Relaxed point defects in TeSZn2 (I-42d)

Each is one defect in a periodic cell, named by the atoms that it adds and removes. Nearby atoms may have rearranged, and its site needn't be the most stable one. Unless it was free, the lattice is the bulk crystal's, which may come from another functional.

S in place of one Zn atom (S13Te12Zn23, charge +2), loosely relaxed in r2SCAN:
48
Lattice="2.8754 -8.6262 -5.7332 2.8754 8.6262 -5.7332 8.6262 -2.8754 5.7332" pbc="T T T"
Te 5.799 -2.872 -8.651
Te 5.694 2.826 -8.616
S 8.685 -0.231 -8.425
Zn 4.198 -4.427 -7.315
Zn 7.18 -1.308 -7.067
Zn 4.279 1.015 -7.115
S 5.68 -5.573 -5.868
Te 2.977 2.881 -5.804
Te 8.642 -2.963 -5.686
S 5.764 -0.047 -5.697
S 11.49 -0.001 -5.714
Te 8.645 2.86 -5.712
S 4.458 -7.032 -4.412
Zn 4.519 -1.435 -4.27
Zn 10.276 -1.446 -4.29
Zn 6.959 1.438 -4.285
Zn 4.612 4.291 -4.319
Zn 12.66 -4.365 -4.211
Zn 6.938 -4.32 -4.242
Te 8.576 -5.794 -2.861
S 5.74 -2.863 -2.864
S 11.464 -2.912 -2.861
Te 8.63 0.002 -2.865
Te 2.861 0.063 -2.889
S 5.765 2.874 -2.851
Zn 10.015 -9.673 -1.515
Zn 10.086 1.659 -1.463
Zn 7.151 -7.47 -1.417
Zn 4.419 -4.073 -1.398
Zn 9.987 -4.102 -1.438
Zn 1.562 -1.651 -1.44
Zn 7.163 -1.631 -1.426
Zn 4.313 1.679 -1.444
Zn 7.212 4.071 -1.438
Te 11.491 -11.368 -0.012
Te 11.482 -5.725 0.001
S 2.928 -2.888 -0.01
S 8.602 -2.859 -0.024
Te 5.709 0.021 0.012
S 8.684 2.894 -0.019
Zn 9.766 -7.12 1.368
Zn 7.463 -4.308 1.429
Zn 9.831 -1.431 1.359
Zn 7.387 1.484 1.375
Zn 4.131 -1.467 1.484
S 8.615 0.026 2.77
S 8.677 -5.715 2.91
Te 5.836 -2.893 2.916

S in place of one Zn atom (S13Te12Zn23, charge +1, atomic moments summing to 0.7 μB), loosely relaxed in r2SCAN:
48
Lattice="2.8754 -8.6262 -5.7332 2.8754 8.6262 -5.7332 8.6262 -2.8754 5.7332" pbc="T T T"
Te 5.797 -2.815 -8.66
S 8.736 -0.187 -8.462
Te 5.538 2.841 -8.531
Zn 4.347 -4.478 -7.246
Zn 7.235 -1.261 -7.108
Zn 4.226 1.022 -7.04
S 5.894 -5.568 -5.942
Te 14.214 -2.796 -5.763
Te 2.897 -2.889 -5.72
Te 8.684 -2.916 -5.693
S 5.769 -0.056 -5.698
S 11.508 0.023 -5.698
Te 2.915 2.881 -5.728
S 4.054 -7.059 -4.353
Zn 6.975 -4.339 -4.31
Zn 4.532 -1.46 -4.262
Zn 10.299 -1.434 -4.287
Zn 6.982 1.431 -4.319
Zn 4.592 4.316 -4.298
Zn 12.619 -4.364 -4.227
Te 8.617 -5.785 -2.873
S 5.764 -2.904 -2.877
Te 2.891 0.045 -2.862
Te 8.641 0.005 -2.867
S 5.818 2.886 -2.904
S 11.454 -2.912 -2.833
Zn 9.991 -9.665 -1.532
Zn 7.199 -7.478 -1.456
Zn 4.39 1.712 -1.469
Zn 7.215 4.096 -1.45
Zn 4.397 -4.089 -1.423
Zn 10.018 -4.136 -1.412
Zn 7.193 -1.671 -1.443
Zn 1.539 -1.634 -1.435
Zn 10.074 1.66 -1.438
Te 5.781 -5.781 -0.025
S 2.909 -2.893 -0.031
S 8.63 -2.876 -0.009
Te 5.757 -0.002 -0.018
S 8.647 2.877 -0.019
Zn 9.762 -7.085 1.397
Zn 7.426 -4.301 1.409
Zn 4.108 -1.435 1.44
Zn 9.83 -1.449 1.423
Zn 7.414 1.444 1.399
S 8.653 0.031 2.831
S 8.636 -5.686 2.918
Te 5.808 -2.87 2.865

Te in place of one Zn atom (S12Te13Zn23, charge +2), loosely relaxed in r2SCAN:
48
Lattice="2.8754 -8.6262 -5.7332 2.8754 8.6262 -5.7332 8.6262 -2.8754 5.7332" pbc="T T T"
Te 5.789 -2.812 -8.699
Te 5.671 2.846 -8.519
S 8.709 -0.301 -8.33
Zn 4.197 -4.371 -7.372
Zn 4.237 1.028 -7.086
Zn 7.105 -1.355 -6.995
S 5.791 -5.448 -6.02
Te 2.922 2.875 -5.768
Te 8.682 -2.93 -5.676
S 5.733 -0.037 -5.675
S 11.524 -0.008 -5.691
Te 8.648 2.863 -5.705
Te 4.756 -7.163 -4.31
Zn 6.963 -4.266 -4.278
Zn 12.633 -4.331 -4.265
Zn 4.498 -1.44 -4.258
Zn 10.284 -1.427 -4.27
Zn 6.964 1.434 -4.292
Zn 4.582 4.293 -4.323
Te 8.551 -5.798 -2.872
S 5.727 -2.874 -2.865
S 11.455 -2.909 -2.857
Te 8.617 0.004 -2.853
Te 2.843 0.053 -2.883
S 5.787 2.895 -2.891
Zn 10.027 -9.665 -1.52
Zn 1.53 -1.685 -1.466
Zn 4.334 1.712 -1.515
Zn 7.2 -7.454 -1.356
Zn 4.397 -4.064 -1.383
Zn 9.979 -4.102 -1.441
Zn 7.144 -1.637 -1.426
Zn 10.071 1.66 -1.446
Zn 7.2 4.075 -1.443
Te 11.481 -5.721 -0.012
S 2.907 -2.88 0
S 8.587 -2.864 -0.029
Te 5.671 0.027 -0.004
S 8.644 2.882 -0.024
Zn 9.805 -7.124 1.376
Zn 7.473 -4.317 1.431
Zn 9.806 -1.441 1.374
Zn 7.368 1.474 1.362
Zn 4.151 -1.514 1.47
S 8.601 0.042 2.767
S 8.666 -5.752 2.893
Te 5.847 -2.9 2.915
Te 8.564 -2.83 5.655

Te in place of one Zn atom (S12Te13Zn23, charge +1, atomic moments summing to 0.6 μB), loosely relaxed in r2SCAN:
48
Lattice="2.8754 -8.6262 -5.7332 2.8754 8.6262 -5.7332 8.6262 -2.8754 5.7332" pbc="T T T"
Te 5.764 -2.796 -8.681
Te 5.685 2.873 -8.548
S 8.758 -0.338 -8.306
Zn 4.193 -4.375 -7.339
Zn 4.284 1.157 -7.128
Zn 7.1 -1.332 -6.988
S 5.83 -5.436 -6.037
Te 8.674 -2.915 -5.656
S 5.713 -0.016 -5.683
S 11.525 -0.002 -5.68
Te 2.878 2.879 -5.732
Te 5.026 -7.421 -4.518
Zn 6.94 -4.262 -4.275
Zn 12.623 -4.294 -4.256
Zn 4.472 -1.43 -4.278
Zn 10.29 -1.417 -4.262
Zn 6.972 1.436 -4.313
Zn 4.557 4.312 -4.329
Te 8.543 -5.789 -2.869
S 5.703 -2.864 -2.87
Te 2.832 0.053 -2.864
S 5.803 2.915 -2.913
S 11.457 -2.877 -2.832
Te 8.608 0.009 -2.848
S 11.52 2.874 -2.837
Zn 10.024 -9.689 -1.49
Zn 4.353 1.736 -1.533
Zn 4.32 -4.103 -1.435
Zn 9.985 -4.088 -1.44
Zn 1.481 -1.678 -1.445
Zn 7.135 -1.651 -1.438
Zn 10.064 1.668 -1.429
Zn 7.192 4.095 -1.433
Zn 7.202 -7.453 -1.339
Te 5.762 -5.75 0.008
Te 11.446 -5.726 -0.003
S 2.895 -2.876 -0.002
S 8.578 -2.864 -0.024
Te 5.692 0.022 -0.012
S 8.629 2.893 -0.006
Zn 7.469 -4.343 1.426
Zn 9.794 -1.435 1.393
Zn 7.362 1.475 1.378
Zn 9.829 -7.174 1.461
Zn 4.168 -1.544 1.462
S 8.585 0.043 2.793
Te 5.856 -2.914 2.909
Te 8.555 -2.845 5.666

Zn in place of one S atom (S11Te12Zn25, charge +4), loosely relaxed in r2SCAN:
48
Lattice="2.8754 -8.6262 -5.7332 2.8754 8.6262 -5.7332 8.6262 -2.8754 5.7332" pbc="T T T"
Te 5.667 -2.897 -8.642
Zn 7.569 -1.563 -7.652
Zn 3.97 1.5 -7.719
Zn 4.309 -4.598 -7.144
S 5.729 -5.751 -5.716
Te 8.523 -2.858 -5.701
Zn 10.302 -1.421 -4.468
Zn 4.56 -7.265 -4.367
Zn 12.732 -4.29 -4.381
Zn 4.532 4.498 -4.367
Zn 6.931 -4.396 -4.257
Zn 4.258 1.67 -4.032
Zn 4.182 -1.905 -3.907
Zn 7.427 1.831 -3.843
S 5.859 -8.611 -2.979
S 11.394 -2.938 -3.02
Te 2.955 -5.765 -2.935
Te 8.641 -5.77 -2.882
S 5.779 -2.99 -2.777
Te 8.692 -0.106 -2.839
Te 2.837 0.005 -2.778
S 5.709 2.97 -2.816
Zn 9.981 1.797 -1.572
Zn 10.084 -9.859 -1.509
Zn 7.274 -7.483 -1.476
Zn 10.015 -4.066 -1.48
Zn 4.32 -4.18 -1.368
Zn 7.181 -1.724 -1.407
Zn 1.261 -1.871 -1.304
Zn 4.374 1.668 -1.179
Zn 7.346 4.284 -1.219
S 8.685 -8.66 -0.065
Te 5.801 -5.836 -0.06
Te 11.499 -5.727 -0.085
S 2.922 -2.865 -0.051
Te 11.472 -0.052 -0.07
S 8.62 -2.927 -0.015
Te 5.858 -0.019 0.008
S 8.661 2.844 -0.006
Zn 9.883 -7.227 1.343
Zn 7.43 -4.362 1.388
Zn 9.687 -1.488 1.423
Zn 4.173 -1.44 1.368
Zn 7.458 1.448 1.472
S 8.663 -5.807 2.799
Te 5.777 -2.913 2.818
S 8.656 -0.008 2.859
Te 8.642 -2.895 5.681

Zn in place of one S atom (S11Te12Zn25, charge -2), relaxed in r2SCAN:
48
Lattice="2.8754 -8.6262 -5.7332 2.8754 8.6262 -5.7332 8.6262 -2.8754 5.7332" pbc="T T T"
Te 5.663 -2.952 -8.709
Zn 6.668 -0.805 -7.505
Zn 4.7 0.851 -7.486
Zn 4.229 -4.487 -7.139
S 5.728 -5.693 -5.758
Te 8.36 -2.611 -5.817
S 11.423 -0.012 -5.766
Te 3.1 2.664 -5.794
Te 14.326 -2.841 -5.681
S 5.741 5.732 -5.664
Te 8.726 2.888 -5.591
Zn 5.731 0.04 -5.404
Zn 4.532 -7.085 -4.319
Zn 12.607 -4.339 -4.326
Zn 6.946 -4.233 -4.32
Zn 4.631 -1.606 -4.257
Zn 10.145 -1.41 -4.34
Zn 4.54 4.225 -4.287
Zn 6.886 1.585 -4.173
S 11.412 -2.864 -2.974
S 5.725 -8.565 -2.938
Te 8.598 -5.709 -2.883
Te 2.866 -5.635 -2.92
Te 2.856 -0.056 -2.794
Te 8.642 0.049 -2.769
S 11.488 2.877 -2.764
Te 8.621 5.767 -2.83
S 5.751 -3.002 -2.697
S 5.739 3.011 -2.672
Zn 10.055 -9.806 -1.432
Zn 7.116 -7.381 -1.438
Zn 10.078 -4.043 -1.437
Zn 7.212 -1.68 -1.425
Zn 4.278 1.673 -1.426
Zn 4.33 -4.173 -1.287
Zn 1.428 -1.653 -1.347
Zn 10.148 1.561 -1.312
Zn 7.095 4.266 -1.269
Te 11.38 -5.76 0.044
S 8.684 -2.824 0.031
Te 5.748 -0.001 0.012
S 8.573 2.861 -0.02
Zn 9.708 -7.163 1.407
Zn 7.509 -4.275 1.463
Zn 4.079 -1.423 1.456
Zn 9.954 -1.421 1.457
Zn 7.393 1.449 1.456
S 8.631 -0.003 2.852

Zn in place of one S atom (S11Te12Zn25, charge -4), loosely relaxed in r2SCAN:
48
Lattice="2.8754 -8.6262 -5.7332 2.8754 8.6262 -5.7332 8.6262 -2.8754 5.7332" pbc="T T T"
Te 5.683 2.893 -8.611
Te 5.762 -2.763 -8.521
Zn 4.433 0.812 -7.312
Zn 4.273 -4.427 -7.181
Zn 6.498 -0.331 -6.506
Te 8.523 -2.814 -5.855
S 11.43 -0.024 -5.779
S 5.721 -5.723 -5.742
Te 14.333 -2.858 -5.691
S 5.757 5.752 -5.716
Te 2.859 -2.867 -5.611
Te 8.677 2.834 -5.626
Zn 4.606 0.39 -4.98
Zn 5.511 -1.806 -4.704
Zn 6.789 1.212 -4.457
Zn 10.146 -1.473 -4.397
Zn 4.558 -7.146 -4.258
Zn 7.073 -4.361 -4.332
Zn 12.692 -4.395 -4.28
Zn 4.462 4.357 -4.205
S 5.775 -8.615 -2.959
S 11.388 -2.9 -3.038
Te 8.648 0.03 -2.863
S 11.49 2.897 -2.852
Te 8.679 -5.771 -2.829
Te 2.826 -0.001 -2.828
S 5.76 2.968 -2.786
S 5.878 -3.088 -2.689
Zn 7.099 -7.431 -1.489
Zn 7.293 -1.706 -1.459
Zn 4.278 1.725 -1.491
Zn 10.042 -9.841 -1.445
Zn 10.194 -4.075 -1.403
Zn 1.411 -1.644 -1.387
Zn 10.039 1.711 -1.399
Zn 7.146 4.158 -1.362
Zn 4.307 -4.204 -1.348
Te 5.789 -0.004 -0.077
Te 11.526 0.114 -0.059
S 8.746 -2.829 0.011
S 8.571 2.874 0.009
Zn 9.78 -7.192 1.373
Zn 7.499 -4.286 1.369
Zn 4.104 -1.375 1.398
Zn 9.945 -1.336 1.445
Zn 7.399 1.411 1.429
Te 5.771 -2.869 2.824
S 8.611 0.012 2.879

Zn in place of one S atom (S11Te12Zn25, charge +3, atomic moments summing to 0.5 μB), relaxed in r2SCAN:
48
Lattice="2.8754 -8.6262 -5.7332 2.8754 8.6262 -5.7332 8.6262 -2.8754 5.7332" pbc="T T T"
Te 5.678 -2.88 -8.649
Zn 7.551 -1.53 -7.611
Zn 3.995 1.488 -7.642
Zn 4.302 -4.551 -7.134
Te 2.897 -2.796 -5.765
S 5.724 -5.716 -5.702
Te 8.565 -2.866 -5.714
Te 2.902 2.785 -5.698
Te 8.636 2.8 -5.744
Zn 4.686 1.014 -4.523
Zn 4.563 -7.232 -4.354
Zn 12.716 -4.288 -4.396
Zn 10.295 -1.409 -4.424
Zn 6.923 -4.332 -4.257
Zn 4.555 4.385 -4.304
Zn 4.326 -1.673 -3.987
Zn 7.19 1.608 -4.023
S 5.858 -8.593 -2.961
S 11.413 -2.924 -2.992
Te 2.944 -5.745 -2.916
Te 8.62 -5.729 -2.87
S 11.529 2.819 -2.893
S 5.759 -2.931 -2.767
Te 8.675 -0.089 -2.83
S 5.697 2.938 -2.799
Te 2.797 0.071 -2.743
Zn 10.069 -9.832 -1.485
Zn 10.012 -4.055 -1.451
Zn 10.021 1.724 -1.505
Zn 7.254 -7.439 -1.448
Zn 4.312 -4.139 -1.358
Zn 1.353 -1.812 -1.358
Zn 7.177 -1.689 -1.373
Zn 7.232 4.141 -1.359
Zn 4.327 1.728 -1.286
Te 0.025 0.006 -0.051
S 8.675 -8.629 -0.036
S 2.894 -2.883 -0.002
S 8.602 -2.916 0.019
Te 5.801 0.03 -0.01
S 8.646 2.85 -0.017
Zn 9.878 -7.194 1.375
Zn 7.405 -4.357 1.444
Zn 4.172 -1.439 1.371
Zn 9.695 -1.467 1.454
Zn 7.419 1.471 1.453
Te 5.76 -2.895 2.855
S 8.629 0.035 2.87

Zn in place of one S atom (S11Te12Zn25, charge -1, atomic moments summing to 0.5 μB), relaxed in r2SCAN:
48
Lattice="2.8754 -8.6262 -5.7332 2.8754 8.6262 -5.7332 8.6262 -2.8754 5.7332" pbc="T T T"
Te 5.678 -2.948 -8.75
Zn 6.724 -0.831 -7.564
Zn 4.64 0.856 -7.552
Zn 4.268 -4.47 -7.146
Te 8.379 -2.606 -5.828
Te 3.095 2.642 -5.797
S 5.745 -5.663 -5.741
Te 2.874 -2.798 -5.674
Te 14.322 -2.841 -5.695
S 5.727 5.726 -5.686
Te 8.607 2.819 -5.597
Zn 5.712 0.033 -5.493
Zn 12.606 -4.349 -4.362
Zn 10.187 -1.39 -4.377
Zn 4.549 -7.09 -4.349
Zn 6.96 -4.208 -4.306
Zn 4.552 4.209 -4.304
Zn 4.583 -1.458 -4.04
Zn 6.907 1.43 -4.02
S 5.736 -8.558 -2.957
S 11.402 -2.888 -3.001
Te 2.878 -5.655 -2.938
Te 8.601 -5.694 -2.87
S 11.484 2.865 -2.798
Te 8.608 5.784 -2.839
S 5.761 -2.962 -2.687
Te 2.811 0.001 -2.733
Te 8.679 -0.02 -2.73
S 5.735 2.964 -2.696
Zn 10.063 -9.794 -1.446
Zn 7.118 -7.369 -1.439
Zn 10.079 -4.046 -1.422
Zn 7.206 -1.692 -1.351
Zn 4.283 1.695 -1.379
Zn 4.31 -4.163 -1.308
Zn 1.39 -1.676 -1.347
Zn 10.157 1.573 -1.325
Zn 7.102 4.251 -1.315
S 8.587 -8.588 -0.041
Te 5.747 0.011 0.033
S 8.569 2.853 -0.045
S 8.648 -2.886 0.069
Zn 9.785 -7.129 1.389
Zn 4.067 -1.432 1.431
Zn 9.909 -1.424 1.44
Zn 7.41 -4.325 1.473
Zn 7.399 1.462 1.46
S 8.642 0.022 2.859

Zn in place of one S atom (S11Te12Zn25, charge -3, atomic moments summing to 0.5 μB), loosely relaxed in r2SCAN:
48
Lattice="2.8754 -8.6262 -5.7332 2.8754 8.6262 -5.7332 8.6262 -2.8754 5.7332" pbc="T T T"
Te 5.667 -2.863 -8.615
Zn 4.501 0.905 -7.372
Zn 4.245 -4.518 -7.185
Zn 6.039 -1.012 -6.691
S 5.74 -5.734 -5.769
Te 8.456 -2.69 -5.816
S 11.441 -0.014 -5.794
Te 2.965 2.945 -5.801
Te 8.663 2.814 -5.624
Zn 5.064 0.48 -5.102
Zn 5.116 -1.844 -4.504
Zn 7.072 -4.346 -4.352
Zn 10.156 -1.409 -4.378
Zn 4.584 -7.161 -4.29
Zn 12.667 -4.305 -4.328
Zn 4.544 4.336 -4.247
Zn 6.877 1.485 -4.123
S 11.396 -2.852 -3.026
Te 2.979 -0.042 -2.95
S 5.731 -8.622 -2.932
Te 8.671 -5.771 -2.852
Te 2.855 -5.705 -2.909
Te 8.679 0.047 -2.778
S 5.866 -3.094 -2.683
S 5.768 3.074 -2.679
Zn 10.059 -9.838 -1.451
Zn 7.1 -7.448 -1.508
Zn 1.499 -1.603 -1.456
Zn 4.292 1.698 -1.497
Zn 10.162 -4.062 -1.443
Zn 7.259 -1.687 -1.426
Zn 4.304 -4.194 -1.314
Zn 10.086 1.736 -1.346
Zn 7.149 4.29 -1.281
Te 11.501 -11.481 -0.009
Te 11.433 -5.798 0.05
S 2.892 -2.858 0.025
S 8.723 -2.852 0.008
Te 5.771 0.009 -0.046
S 8.564 2.916 0.009
Zn 9.741 -7.198 1.394
Zn 7.48 -4.295 1.397
Zn 4.089 -1.363 1.436
Zn 9.983 -1.392 1.411
Zn 7.42 1.417 1.425
Te 5.766 -2.858 2.841
S 8.633 -0.04 2.832
S 8.633 -5.716 2.89

Zn in place of one Te atom (S12Te11Zn25, charge +2), loosely relaxed in r2SCAN:
48
Lattice="2.8754 -8.6262 -5.7332 2.8754 8.6262 -5.7332 8.6262 -2.8754 5.7332" pbc="T T T"
Te 5.782 -2.828 -8.638
S 8.637 -0.02 -8.599
Te 5.719 2.824 -8.627
Zn 4.305 -4.486 -7.163
Zn 7.162 -1.168 -7.125
Zn 4.302 1.166 -7.136
S 5.761 -5.722 -5.763
Te 8.628 -2.857 -5.749
Te 2.875 -2.848 -5.726
S 5.72 -0.007 -5.695
S 11.501 -0.007 -5.722
Te 2.872 2.846 -5.727
Te 8.623 2.87 -5.721
S 5.752 5.719 -5.702
Zn 6.965 -4.265 -4.305
Zn 4.513 -1.433 -4.254
Zn 10.273 -1.446 -4.294
Zn 6.953 1.43 -4.293
Zn 4.531 4.261 -4.299
Zn 12.544 -4.485 -4.182
Zn 4.849 -6.903 -4.043
Te 8.619 -5.737 -2.881
S 5.728 -2.882 -2.86
S 11.516 -2.877 -2.898
Te 8.618 -0.013 -2.875
S 5.74 2.858 -2.864
S 11.5 2.853 -2.854
Te 8.675 5.707 -2.858
Te 2.805 0.031 -2.808
Zn 9.865 -9.604 -1.634
Zn 1.595 -1.856 -1.547
Zn 7.187 -1.686 -1.455
Zn 7.191 -7.395 -1.424
Zn 4.32 -4.112 -1.445
Zn 10.068 -4.08 -1.446
Zn 10.065 1.603 -1.44
Zn 4.331 1.664 -1.418
Zn 7.135 4.071 -1.43
Zn 10.961 5.26 -0.559
S 8.629 -2.885 -0.031
Te 5.76 -0.014 -0.011
S 8.61 2.847 -0.041
Zn 9.862 -7.182 1.394
Zn 7.471 -4.337 1.378
Zn 9.805 -1.458 1.402
Zn 4.096 -1.423 1.407
Zn 7.391 1.422 1.431
S 8.65 0.002 2.877

Zn in place of one Te atom (S12Te11Zn25, charge -2), loosely relaxed in r2SCAN:
48
Lattice="2.8754 -8.6262 -5.7332 2.8754 8.6262 -5.7332 8.6262 -2.8754 5.7332" pbc="T T T"
Te 5.673 -2.764 -8.767
Zn 4.346 -4.463 -7.299
Zn 7.17 -1.199 -7.279
Zn 4.289 1.191 -7.246
S 5.844 -5.628 -5.882
Te 8.634 -2.851 -5.798
S 5.723 -0.027 -5.776
S 11.4 0.108 -5.668
Te 8.662 2.858 -5.712
S 5.889 5.602 -5.658
Zn 4.392 -7.209 -4.953
Zn 12.573 -4.174 -4.727
Zn 6.936 1.41 -4.356
Zn 6.987 -4.285 -4.339
Zn 4.491 -1.421 -4.3
Zn 10.288 -1.437 -4.297
Zn 4.503 4.305 -4.289
S 5.695 -8.606 -2.975
Te 2.919 -5.845 -2.969
Te 8.608 -5.755 -2.881
S 5.738 -2.9 -2.887
S 11.448 -2.917 -2.894
Te 8.575 -0.029 -2.864
S 5.748 2.85 -2.905
Te 2.815 -0.068 -2.811
S 11.557 2.899 -2.776
Zn 7.109 -7.456 -1.51
Zn 4.316 -4.201 -1.487
Zn 4.319 1.634 -1.5
Zn 10.069 1.669 -1.459
Zn 7.21 4.081 -1.51
Zn 10.051 -4.084 -1.42
Zn 7.144 -1.696 -1.403
Zn 10.28 -9.762 -0.854
Zn 1.438 -1.638 -0.943
S 8.491 2.735 -0.066
Te 11.492 -5.776 -0.003
S 8.598 -2.902 0.018
Te 5.689 -0.045 0.024
Te 11.486 -0.043 -0.01
Zn 11.43 5.616 -0.019
Zn 9.805 -7.17 1.519
Zn 7.429 -4.331 1.526
Zn 4.115 -1.525 1.546
Zn 9.816 -1.459 1.483
Zn 7.391 1.346 1.462
S 8.611 -0.029 2.911
Te 5.893 -2.816 3.012

Zn in place of one Te atom (S12Te11Zn25, charge -4), relaxed in r2SCAN:
48
Lattice="2.8754 -8.6262 -5.7332 2.8754 8.6262 -5.7332 8.6262 -2.8754 5.7332" pbc="T T T"
Te 5.707 -2.78 -8.69
S 8.712 -0.017 -8.506
Zn 4.398 -4.5 -7.232
Zn 7.205 -1.228 -7.219
Zn 4.338 1.25 -7.232
S 5.81 -5.7 -5.771
S 5.763 0.001 -5.758
Te 2.889 -2.887 -5.719
Te 8.65 -2.881 -5.727
S 11.494 -0.012 -5.71
Te 2.888 2.88 -5.744
S 5.8 5.664 -5.716
Zn 4.557 -7.554 -4.622
Zn 12.738 -3.919 -4.609
Zn 6.959 -4.31 -4.308
Zn 10.351 -1.453 -4.282
Zn 4.491 -1.358 -4.279
Zn 6.963 1.438 -4.322
Zn 4.524 4.358 -4.275
Te 2.964 -5.852 -2.988
S 11.494 2.777 -2.957
S 5.721 -2.88 -2.87
Te 8.593 -0.023 -2.856
S 5.738 2.864 -2.892
Te 8.615 -5.744 -2.844
Te 2.795 -0.052 -2.809
S 11.398 -2.86 -2.73
Zn 4.215 -4.153 -1.492
Zn 4.264 1.663 -1.485
Zn 7.217 4.108 -1.516
Zn 7.218 -7.468 -1.363
Zn 7.114 -1.659 -1.403
Zn 10.066 1.708 -1.447
Zn 10.01 -4.064 -1.337
Zn 10.465 -9.803 -1.187
Zn 1.107 -1.715 -1.09
S 8.567 2.873 -0.086
Te 5.748 -5.739 -0.012
Te 5.676 0.002 0.026
S 8.542 -2.865 0.057
Zn 7.42 1.489 1.345
Zn 9.845 -7.274 1.441
Zn 7.36 -4.333 1.522
Zn 4.051 -1.537 1.506
Zn 9.844 -1.427 1.474
S 8.665 0.14 2.744
Te 5.828 -2.794 2.946
Zn 8.643 -2.86 5.671

Zn in place of one Te atom (S12Te11Zn25, charge +1, atomic moments summing to 0.5 μB), relaxed in r2SCAN:
48
Lattice="2.8754 -8.6262 -5.7332 2.8754 8.6262 -5.7332 8.6262 -2.8754 5.7332" pbc="T T T"
Te 5.709 -2.779 -8.714
Te 5.732 2.783 -8.664
Zn 4.303 -4.48 -7.226
Zn 7.133 -1.196 -7.19
Zn 4.287 1.166 -7.14
S 5.762 -5.726 -5.803
Te 8.61 -2.856 -5.776
S 5.739 -0.008 -5.729
S 11.488 -0.01 -5.713
Te 2.877 2.869 -5.732
Te 8.627 2.854 -5.743
Zn 6.976 -4.289 -4.324
Zn 12.507 -4.235 -4.303
Zn 4.545 -1.454 -4.304
Zn 10.235 -1.433 -4.293
Zn 6.934 1.442 -4.301
Zn 4.536 4.322 -4.307
Zn 4.847 -6.961 -4.114
S 5.77 -8.675 -2.899
Te 8.611 -5.771 -2.881
S 5.745 -2.901 -2.881
Te 2.877 -0.003 -2.876
Te 8.592 0.008 -2.865
S 5.733 2.887 -2.872
S 11.412 -2.846 -2.823
Te 8.665 5.681 -2.848
Zn 9.896 -9.736 -1.521
Zn 4.318 -4.133 -1.474
Zn 4.33 1.646 -1.462
Zn 7.183 -7.43 -1.437
Zn 10.013 -4.096 -1.416
Zn 7.18 -1.695 -1.447
Zn 1.48 -1.645 -1.412
Zn 10.072 1.654 -1.446
Zn 7.16 4.045 -1.408
Zn 11.231 5.367 -0.2
Te 11.502 -5.743 -0.013
S 2.9 -2.919 -0.023
S 8.604 -2.891 0.003
Te 5.754 -0.017 -0.008
S 8.598 2.832 -0.003
Zn 9.854 -7.178 1.41
Zn 7.468 -4.376 1.417
Zn 4.116 -1.485 1.386
Zn 9.837 -1.469 1.418
Zn 7.411 1.387 1.449
S 8.665 -5.779 2.876
S 8.631 -0.061 2.911

Zn in place of one Te atom (S12Te11Zn25, charge -1, atomic moments summing to 0.5 μB), relaxed in r2SCAN:
48
Lattice="2.8754 -8.6262 -5.7332 2.8754 8.6262 -5.7332 8.6262 -2.8754 5.7332" pbc="T T T"
Te 5.775 -2.775 -8.702
S 8.609 -0.027 -8.598
Zn 4.364 -4.424 -7.316
Zn 7.26 -1.211 -7.176
Zn 4.324 1.14 -7.204
S 5.754 -5.676 -5.862
Te 8.625 -2.943 -5.724
S 5.756 -0.04 -5.728
S 11.461 0.032 -5.679
Te 2.916 2.829 -5.741
Te 8.658 2.868 -5.692
S 5.856 5.694 -5.649
Zn 3.738 -6.7 -5.294
Zn 12.664 -4.308 -4.469
Zn 6.928 -4.356 -4.287
Zn 10.305 -1.495 -4.311
Zn 4.511 -1.444 -4.286
Zn 6.964 1.412 -4.307
Zn 4.554 4.297 -4.29
Te 2.911 -5.837 -2.921
Te 8.589 -5.793 -2.861
S 5.729 -2.907 -2.863
S 11.482 -2.936 -2.866
Te 8.617 -0.06 -2.87
S 5.761 2.85 -2.867
Te 2.807 -0.054 -2.826
S 11.537 2.856 -2.802
Zn 7.127 -7.501 -1.453
Zn 4.292 1.629 -1.472
Zn 7.232 4.082 -1.471
Zn 4.32 -4.15 -1.434
Zn 10.038 -4.119 -1.431
Zn 7.165 -1.704 -1.411
Zn 10.072 1.62 -1.447
Zn 1.396 -1.697 -1.172
Zn 10.359 -9.608 -1.127
Zn 11.287 5.521 -0.168
Te 11.491 -5.79 0.009
S 8.613 -2.91 0.013
Te 5.696 -0.055 0.016
S 8.571 2.78 -0.049
Zn 9.84 -1.455 1.427
Zn 7.36 1.413 1.39
Zn 9.807 -7.215 1.518
Zn 7.439 -4.324 1.518
Zn 4.137 -1.468 1.613
S 8.658 0.062 2.784
Te 5.981 -2.809 3.084

Zn in place of one Te atom (S12Te11Zn25, charge -3, atomic moments summing to 0.5 μB), loosely relaxed in r2SCAN:
48
Lattice="2.8754 -8.6262 -5.7332 2.8754 8.6262 -5.7332 8.6262 -2.8754 5.7332" pbc="T T T"
Te 5.694 -2.789 -8.718
Zn 7.18 -1.2 -7.256
Zn 4.36 -4.485 -7.248
Zn 4.323 1.222 -7.249
S 5.837 -5.654 -5.811
Te 8.646 -2.847 -5.767
S 5.742 -0.007 -5.763
Te 2.876 -2.88 -5.725
S 11.444 0.077 -5.677
S 5.839 5.637 -5.676
Zn 4.544 -7.379 -4.746
Zn 12.704 -4.105 -4.734
Zn 6.983 -4.275 -4.319
Zn 4.488 -1.383 -4.28
Zn 10.335 -1.442 -4.291
Zn 6.961 1.424 -4.342
Zn 4.517 4.316 -4.278
Te 2.945 -5.827 -2.978
S 5.778 -8.61 -2.867
Te 8.616 -5.736 -2.862
S 5.736 -2.877 -2.868
Te 8.592 -0.031 -2.863
S 5.751 2.85 -2.895
S 11.454 -2.891 -2.84
Te 2.801 -0.055 -2.799
S 11.527 2.858 -2.843
Zn 4.269 -4.165 -1.484
Zn 4.292 1.654 -1.488
Zn 10.069 1.676 -1.458
Zn 7.208 4.102 -1.51
Zn 7.167 -7.441 -1.427
Zn 10.05 -4.053 -1.4
Zn 7.141 -1.672 -1.389
Zn 10.305 -9.787 -1.033
Zn 1.258 -1.678 -0.963
S 8.532 2.802 -0.082
Te 5.773 -5.735 0.015
S 8.584 -2.884 0.036
Te 5.693 -0.009 0.033
Te 11.502 -0.031 -0.01
Zn 7.418 1.424 1.418
Zn 9.828 -7.194 1.493
Zn 7.407 -4.321 1.529
Zn 4.086 -1.522 1.521
Zn 9.826 -1.445 1.488
S 8.631 0.052 2.838
Te 5.846 -2.803 2.97
Zn 8.617 -2.864 5.708
